Relaxed structures: amorphous Hf57Si23W20 oxide

A learned potential made each cell by melting and quenching, and DFT then relaxed it at 0 K.

A cell of the glass, with its volume free (Hf18O68Si7W6), relaxed in r2SCAN+rVV10:
99
Lattice="10.9736 0 0 0 10.9736 0 0 0 10.9736" pbc="T T T"
O 2.564 2.805 0.248
O 7.648 6.613 0.182
O 6.626 10.223 0.227
O 6.256 1.996 0.502
Hf 4.584 3.492 0.531
W 9.171 5.673 0.48
O 1.846 6.966 0.546
Si 7.829 2.54 0.583
Hf 3.819 7.291 0.554
O 0.048 4.59 0.689
O 10.215 10.21 0.786
O 0.016 2.083 0.946
O 3.891 5.284 1.121
O 10.256 6.966 1.099
Hf 6.74 8.293 1.118
Hf 5.097 0.183 1.301
O 4.814 9.133 1.603
O 5.949 4.1 1.989
O 4.234 1.995 2.117
O 5.645 6.946 2.135
O 8.435 8.887 2.135
O 8.217 2.491 2.171
O 8.924 4.987 2.153
Hf 1.001 6.835 2.279
Hf 10.178 3.352 2.491
O 2.954 7.789 2.647
W 10.054 9.842 2.561
O 0.603 0.07 2.81
Hf 2.157 1.34 2.804
O 1.477 3.227 2.788
O 3.489 10.719 2.786
O 6.215 0.338 2.987
Hf 4.812 5.399 3.068
O 0.106 8.448 3.099
Hf 6.232 2.419 3.2
O 0.205 5.212 3.368
O 2.73 5.505 3.456
W 3.824 9.099 3.563
O 9.142 10.732 3.845
Si 1.58 4.462 3.861
O 10.228 2.511 4.223
O 4.93 3.636 4.269
O 5.402 8.782 4.313
O 2.464 1.508 4.686
O 7.324 1.858 4.684
Hf 7.2 10.858 4.796
O 5.451 6.075 4.907
O 2.703 9.254 4.95
O 1.687 3.944 5.351
O 0.734 7.36 5.54
O 7.766 8.753 5.782
Hf 10.055 1.544 5.934
Si 2.167 2.484 5.983
O 5.639 10.901 6.059
Hf 4.834 4.278 6.19
Hf 6.278 7.386 6.201
O 10.776 10.41 6.341
O 8.464 0.297 6.356
Hf 1.322 9.16 6.52
O 6.462 3.385 6.619
O 0.881 1.896 6.734
O 9.372 5.975 6.701
Si 10.817 6.749 6.73
O 3.522 2.844 6.776
O 3.225 5.556 6.882
O 9.094 2.833 7.077
O 5.005 8.551 7.107
Hf 8.995 9.566 7.244
O 5.602 5.854 7.404
Si 5.541 10.056 7.407
O 10.504 8.171 7.537
Si 7.632 3.129 7.678
O 0.669 5.714 7.665
O 2.54 10.357 7.694
O 2.117 7.846 7.97
O 7.049 9.847 8.095
Si 8.716 5.908 8.211
O 7.623 7.138 8.192
W 2.406 6.123 8.301
O 7.737 4.622 8.429
O 7.114 1.993 8.694
O 4.902 10.804 8.705
O 9.237 10.644 9.048
Hf 5.997 6.023 9.331
O 0.163 2.42 9.398
O 1.788 4.677 9.53
O 9.648 5.889 9.544
O 3.803 6.321 9.527
W 3.052 10.497 9.466
Hf 7.272 0.263 9.559
O 5.456 4.244 9.941
O 1.374 0.002 10.001
O 3.212 8.932 10.218
Hf 10.477 0.655 10.392
O 5.588 7.668 10.474
W 1.009 3.445 10.589
O 3.835 0.625 10.749
O 8.58 1.298 10.834
O 8.387 3.899 10.904

A cell of the glass, with its volume free (Hf17O66Si7W6), relaxed in r2SCAN+rVV10:
96
Lattice="11.2185 0 0 0 11.2185 0 0 0 11.2185" pbc="T T T"
W 7.271 10.857 0.198
Hf 2.936 3.654 0.295
Si 1.282 9.174 0.559
O 5.985 6.206 0.747
Hf 8.939 3.136 0.802
O 8.129 1.212 0.898
O 4.458 0.043 0.962
O 2.438 5.409 1.111
O 4.743 3.666 1.313
O 1.604 10.615 1.315
O 10.405 4.334 1.452
O 1.143 7.89 1.54
O 2.344 2.06 1.589
W 6.014 4.852 1.804
Hf 0.381 1.306 1.865
O 7.483 10.18 1.864
O 7.668 4.109 2.018
Si 1.856 6.532 2.112
Hf 3.189 0.104 2.465
O 9.75 2.049 2.464
O 10.496 10.849 2.614
Hf 8.614 0.42 2.888
Si 11.046 4.52 2.914
O 3.113 7.01 3.021
O 0.719 5.852 3.057
O 0.719 3.203 3.302
O 3.499 9.601 3.294
O 6.774 1.216 3.445
O 5.618 5.412 3.452
O 1.444 0.679 3.635
O 4.053 1.383 3.818
Si 3.687 8.161 3.95
O 9.841 4.699 4.042
Hf 2.485 2.674 4.242
O 3.364 4.381 4.328
O 5.17 7.893 4.534
Hf 11.208 10.696 4.542
O 9.164 11.2 4.823
W 5.813 1.171 4.974
O 0.304 8.772 5.017
O 7.224 4.309 5.155
Hf 5.03 4.721 5.324
O 2.926 8.127 5.448
O 5.394 10.736 5.394
W 8.901 4.563 5.603
O 5.105 2.774 5.684
O 11.081 0.9 5.98
O 7.271 1.335 6.025
Si 1.554 8.845 6.049
O 1.768 10.486 6.02
O 9.059 6.301 6.146
O 2.309 2.414 6.186
O 9.593 2.998 6.157
Hf 5.103 8.232 6.479
Hf 9.17 1.064 6.742
O 5.777 6.245 6.709
O 3.838 4.711 7.086
Hf 1.395 0.921 7.232
O 6.945 8.487 7.171
O 4.055 9.757 7.378
O 4.032 1.085 7.55
O 1.446 8.312 7.56
O 8.324 4.569 7.682
Hf 7.791 6.638 7.735
O 9.45 10.623 7.951
Hf 3.598 2.973 8.096
O 6.4 10.922 8.079
Si 4.825 11.013 8.061
O 0.082 4.534 8.156
O 10.767 1.567 8.373
O 8.086 1.995 8.427
O 5.707 3.337 8.409
O 4.102 7.547 8.386
Hf 4.755 5.712 8.623
O 1.775 2.415 8.674
Hf 7.852 9.598 8.69
O 1.375 10.766 8.8
O 8.702 7.833 8.931
Hf 2.703 9.096 8.888
W 7.403 3.532 8.984
O 6.683 5.663 9.164
W 0.065 3.261 9.294
O 4.164 10.742 9.59
O 3.599 4.487 9.694
Hf 10.748 11.049 9.742
O 9.575 3.492 10.038
O 3.775 2.042 10.311
O 6.643 9.464 10.43
O 8.768 10.7 10.355
O 6.141 0.895 10.583
Si 4.524 0.691 10.72
O 1.04 3.757 10.716
O 7.22 3.529 10.777
O 2.504 8.766 10.782
O 11.2 9.496 10.867
O 10.964 1.266 11.143

A cell of the glass, with its volume free (Hf18O68Si7W6), relaxed in r2SCAN+rVV10:
99
Lattice="11.152 0 0 0 11.152 0 0 0 11.152" pbc="T T T"
O 7.411 8.583 0.19
O 2.166 3.712 0.491
O 0.154 1.911 0.681
W 2.189 8.618 0.709
O 3.111 10.174 0.727
O 10.121 10.565 0.689
O 3.231 7.273 0.839
O 8.583 1.801 0.93
O 6.287 10.671 0.958
O 6.888 3.605 1.129
Si 5.24 3.784 1.197
O 10.704 5.007 1.21
O 8.335 6.108 1.26
Hf 8.931 3.964 1.365
Hf 6.645 1.38 1.576
Hf 10.186 6.984 1.565
O 4.879 2.271 1.687
O 0.76 8.428 1.83
Hf 0.922 3.6 1.951
Hf 10.094 0.778 2.101
Hf 7.428 9.3 2.077
O 5.093 5.037 2.198
O 10.104 2.859 2.617
O 9.229 8.47 2.649
Hf 6.786 5.868 2.695
O 8.231 11.143 2.734
O 1.773 5.091 2.916
O 6.393 7.809 2.915
O 8.293 4.605 3.328
O 11.008 10.868 3.434
O 1.435 2.231 3.487
O 11.006 6.801 3.532
O 6.974 1.917 3.553
Hf 10.866 8.99 3.942
O 6.382 10.014 3.978
Si 0.898 5.671 4.127
O 3.852 7.674 4.52
W 7.139 0.419 4.602
O 0.068 4.374 4.68
O 6.371 6.084 4.705
O 1.584 8.97 4.731
Hf 9.235 4.143 5.124
Hf 5.667 8.196 5.065
W 0.789 2.133 5.165
O 10.152 2.208 5.339
O 1.765 6.309 5.308
Si 2.508 7.749 5.393
O 4.474 4.16 5.582
O 9.245 6.084 5.601
O 8.499 0.034 5.693
O 1.191 0.498 5.743
O 5.881 0.844 5.748
O 7.244 3.781 5.8
O 10.341 9.242 5.807
O 7.673 8.294 6.003
W 5.963 4.982 6.166
O 4.859 9.577 6.187
O 1.774 3.082 6.331
Si 8.399 6.945 6.647
O 5.214 6.867 6.737
Hf 1.227 9.862 6.809
O 2.345 8.227 6.93
Hf 3.526 3.466 7.331
O 9.507 3.909 7.279
Hf 8.842 9.726 7.262
O 7.366 5.924 7.381
Hf 5.012 11.034 7.433
O 4.304 1.779 7.606
O 5.221 4.713 7.942
O 9.135 7.703 7.901
O 2.708 10.726 7.947
O 7.004 10.673 7.936
O 0.522 5.343 8.076
O 10.799 10.064 8.079
W 10.4 4.421 8.731
W 5.551 6.629 8.699
O 6.515 8.237 8.877
O 2.803 3.988 9.046
O 0.305 2.934 9.363
O 4.047 6.986 9.407
O 8.706 9.584 9.429
O 4.854 10.47 9.467
O 9.497 5.714 9.615
O 9.729 1.033 9.766
Hf 8.296 7.336 9.896
Hf 2.955 11.039 9.935
O 0.919 0.26 9.995
O 6.686 6.01 10.01
Hf 6.758 10.161 10.019
Hf 10.616 9.759 10.139
O 7.077 1.139 10.247
Si 0.075 1.611 10.246
O 1.465 8.844 10.203
O 3.257 1.732 10.34
O 8.916 3.428 10.312
Si 8.488 1.88 10.408
Si 3.187 3.36 10.463
O 4.631 3.993 10.88
O 10.101 7.883 10.919

A cell of the glass, with its volume free (Hf17O69Si7W7), relaxed in r2SCAN+rVV10:
100
Lattice="11.4847 0 0 0 11.4847 0 0 0 11.4847" pbc="T T T"
O 5.481 6.328 0.125
O 3.811 8.214 0.212
O 8.911 9.734 0.208
O 0.726 10.64 0.238
O 3.583 11.036 0.18
Hf 10.805 3.516 0.334
O 6.819 1.744 0.38
Hf 4.999 0.898 0.964
O 3.156 2.273 1.212
O 6.383 10.819 1.201
O 3.098 5.899 1.388
O 0.292 6.73 1.431
Hf 10.485 10.768 1.364
O 1.168 3.966 1.479
O 4.954 3.991 1.752
W 2.891 4.12 1.834
O 1.899 8.713 1.784
O 8.832 0.381 1.893
O 7.468 5.726 1.995
O 10.297 2.955 2.102
Hf 3.897 7.729 2.203
O 10.56 8.832 2.157
Si 0.515 8.046 2.358
O 7.369 3.205 2.508
O 7.624 8.797 2.584
Si 6.453 9.9 2.565
O 5.007 9.22 2.737
W 6.296 4.588 2.826
O 5.141 1.275 2.895
O 0.039 11.34 2.968
Hf 8.979 1.95 3.141
O 5.115 6.261 3.188
O 2.995 4.252 3.619
O 2.863 7.129 3.839
Hf 9.132 8.457 3.75
O 6.73 10.873 3.836
O 9.576 6.511 4.009
O 0.503 7.904 3.98
Si 6.014 0.807 4.157
O 9.883 10.044 4.467
Si 10.911 11.329 4.486
O 10.026 1.186 4.613
O 7.249 1.792 4.584
O 9.038 3.66 4.552
O 6.082 4.345 4.637
Hf 3.951 5.715 4.795
W 9.78 5.186 5.231
W 1.806 7.994 5.416
O 2.81 9.37 5.377
O 5.065 0.638 5.46
O 8.108 8.334 5.648
O 11.419 5.128 5.765
O 0.356 11.077 5.784
Hf 7.605 3.179 6.136
O 5.429 6.482 6.198
O 2.729 6.632 6.218
O 3.919 4.337 6.545
O 8.597 5.311 6.537
O 0.565 8.407 6.666
O 9.093 10.803 6.822
Si 5.724 0.303 6.886
O 6.455 10.328 6.928
O 6.88 1.402 7.21
O 9.126 2.63 7.15
W 7.99 9.26 7.173
Hf 11.212 10.128 7.427
W 5.104 5.276 7.455
O 6.482 4.154 7.602
O 4.514 0.343 7.958
O 9.731 8.781 8.019
Hf 8.826 0.922 8.074
O 10.792 0.566 8.361
O 7.348 8.253 8.488
O 4.408 6.025 8.945
O 0.736 10.034 9.186
O 8.347 10.624 9.337
O 3.429 9.696 9.493
O 2.344 0.785 9.593
W 4.182 11.319 9.718
O 8.079 1.718 9.8
Hf 9.04 8.598 10.009
Hf 0.308 0.349 10.063
O 5.886 11.056 10.214
O 6.491 4.014 10.402
O 4.499 1.677 10.524
O 8.266 6.901 10.558
O 1.721 7.22 10.702
O 10.793 7.944 10.695
O 0.614 2.329 10.806
Hf 2.664 2.471 10.757
Si 7.485 2.834 10.813
Hf 3.691 6.322 10.825
O 3.068 4.366 10.92
O 11.228 5.244 10.928
Hf 2.192 9.33 11.138
O 10.067 0.557 11.176
Hf 7.939 11.441 11.2
Si 0.216 6.745 11.26
O 8.751 3.731 11.396
Hf 7.263 5.584 11.448

A cell of the glass, with its volume free (Hf18O68Si7W6), relaxed in r2SCAN+rVV10:
99
Lattice="11.125 0 0 0 11.125 0 0 0 11.125" pbc="T T T"
O 6.243 2.282 0.027
Hf 4.554 3.511 0.116
O 6.487 6.966 0.089
O 0.206 8.486 0.194
Hf 9.428 9.201 0.219
Hf 1.326 2.972 0.319
O 9.415 2.771 0.425
O 9.522 0.202 0.558
O 4.279 5.525 0.619
W 5.82 9.164 0.744
Si 2.759 6 0.892
W 7.51 3.172 0.98
O 2.166 10.356 1.135
O 1.961 4.64 1.261
O 10.605 6.103 1.44
O 3.6 2.484 1.648
O 0.744 1.644 1.736
O 5.914 4.039 1.655
O 5.452 10.619 1.748
O 8.136 4.8 1.776
O 2.771 7.412 1.782
Hf 6.394 6.071 1.871
Hf 9.838 1.613 2.12
O 9.01 9.114 2.103
O 5.877 8.099 2.173
O 7.812 1.926 2.257
Hf 1.438 10.92 2.834
Hf 9.739 5.672 3.117
O 7.831 6.695 3.145
Si 3.693 2.215 3.241
O 10.027 3.313 3.16
O 10.488 0.147 3.326
Si 2.59 7.97 3.361
O 1.34 8.992 3.368
O 3.094 0.699 3.488
O 5.075 6.035 3.491
Hf 8.473 8.493 3.848
O 3.863 8.904 3.783
O 5.209 1.77 3.884
Hf 5.104 10.41 3.862
O 3.168 3.47 4.122
O 0.335 4.865 4.197
O 2.48 6.59 4.167
O 10.037 7.278 4.202
O 6.806 9.624 4.232
Si 10.475 3.515 4.742
O 6.26 3.938 4.957
O 1.118 0.001 5.123
Hf 2.122 4.924 5.134
W 5.58 5.611 5.126
O 9.709 1.878 5.213
O 9.479 9.781 5.224
W 10.503 0.107 5.291
Si 5.815 2.368 5.3
O 9.301 4.512 5.334
O 0.746 2.984 5.548
O 7.165 1.615 5.636
O 7.017 6.532 5.647
O 4.867 10.809 5.888
O 4.119 5.591 6.101
O 1.145 6.354 6.417
O 4.789 2.479 6.522
O 9.514 7.267 6.87
Hf 8.456 5.462 6.972
O 0.601 9.377 6.991
O 10.244 0.454 7.132
Hf 8.477 1.658 7.14
W 0.126 7.62 7.108
Si 1.041 2.84 7.162
O 2.292 3.894 7.253
W 5.439 10.81 7.611
O 1.765 1.461 7.677
O 8.201 3.522 7.679
O 7.169 0.194 7.791
O 10.765 3.128 7.856
O 6.946 6.092 8.083
Hf 3.762 2.702 8.239
O 5.333 9.21 8.202
Hf 0.791 10.926 8.429
O 4.39 0.761 8.636
O 9.47 5.492 8.835
O 0.359 7.365 8.816
O 8.879 1.564 9.28
O 4.934 3.803 9.286
O 2.05 9.861 9.365
Hf 9.596 3.554 9.492
O 10.201 10.341 9.519
Hf 7.652 6.172 9.848
O 0.246 1.425 10.04
Si 9.911 0.693 10.184
O 2.836 2.742 10.221
O 0.139 4.319 10.424
O 7.8 4.26 10.405
O 9.148 7.389 10.498
Hf 11.009 6.419 10.684
O 2.001 6.673 10.722
O 4.324 8.869 10.934
O 7.335 9.543 10.946
Hf 2.208 8.857 11.041

A cell of the glass, with its volume free (Hf18O70Si8W6), relaxed in r2SCAN+rVV10:
102
Lattice="11.2217 0 0 0 11.2217 0 0 0 11.2217" pbc="T T T"
O 1.582 3.455 0.107
O 6.095 4.176 0.187
O 10.051 4.144 0.321
O 10.749 6.762 0.445
O 2.063 0.018 0.524
Hf 6.864 5.995 0.538
Hf 0.721 5.094 0.704
O 5.191 6.885 0.76
O 3.366 8.929 1.035
O 8.424 2.236 1.296
Hf 3.319 6.683 1.36
W 4.262 2.972 1.513
Hf 10.335 8.421 1.501
O 5.868 2.014 1.579
O 3.786 4.706 1.59
O 7.968 7.622 1.687
O 9.095 9.99 1.681
W 7.33 9.534 1.789
O 0.772 9.256 1.934
O 8.062 5.178 2.05
O 0.457 1.542 2.135
O 7.051 0 2.295
O 2.968 2.175 2.431
Hf 9.268 3.644 2.357
O 1.548 6.067 2.379
O 5.591 9.192 2.495
O 0.094 4.131 2.588
Si 3.993 9.066 2.584
Hf 1.259 11.047 2.58
O 3.599 7.628 3.145
O 10.344 7.256 3.195
O 3.229 10.366 3.201
Hf 6.653 1.589 3.445
O 5.134 3.171 3.588
Hf 8.347 6.683 3.614
Hf 1.178 2.651 3.654
O 7.917 8.808 3.829
Hf 0.293 5.825 3.909
O 8.131 2.837 3.986
O 10.844 10.797 3.985
O 9.517 4.961 4.094
O 1.881 0.895 4.36
O 2.651 3.966 4.364
O 6.634 6.13 4.382
O 10.527 2.024 4.506
O 5.431 0.578 4.569
O 8.123 0.048 4.764
Si 4.156 3.639 4.809
Hf 3.617 0.087 5.069
Si 7.87 9.678 5.195
O 0.247 4.152 5.326
W 9.992 0.429 5.359
O 0.927 6.947 5.545
O 9.208 6.963 5.612
O 4.026 9.399 5.606
Hf 9.174 3.579 5.673
O 4.878 4.742 5.719
Si 6.331 5.461 5.815
O 4.029 2.337 5.877
O 6.574 9.205 6.03
O 9.323 9.652 6.042
O 7.535 4.483 6.273
O 9.146 1.706 6.463
O 0.101 0.016 6.633
Hf 10.425 7.983 6.594
O 3.448 7.107 6.7
W 4.998 8.269 6.662
O 6.054 6.723 6.832
O 2.765 0.356 6.902
Si 0.67 3.922 6.888
Si 1.922 6.646 6.862
O 1.135 2.398 7.051
O 1.779 5.053 7.249
Si 1.311 0.801 7.465
O 10.379 4.06 7.574
W 4.425 2.015 7.713
O 5.279 0.449 7.869
O 1.061 7.546 7.896
O 5.6 3.176 8.152
O 4.918 8.89 8.269
O 9.849 7.698 8.434
O 7.493 9.657 8.635
O 3.087 2.331 8.854
O 1.239 0.483 9.021
Hf 5.909 10.51 9.493
O 8.396 3.443 9.615
O 0.037 5.358 9.648
O 11.106 2.417 9.743
W 10.155 3.878 9.675
Hf 8.473 8.414 9.721
Hf 0.449 7.559 9.933
O 7.681 6.681 10.139
O 6.605 0.938 10.191
O 1.733 9.028 10.21
O 4.066 10.472 10.283
Hf 1.922 1.72 10.49
O 10.178 8.913 10.677
O 2.015 6.479 11.021
Si 2.776 9.904 11.038
Hf 7.165 2.545 11.057
O 3.876 2.225 11.171
O 6.954 9.469 11.209
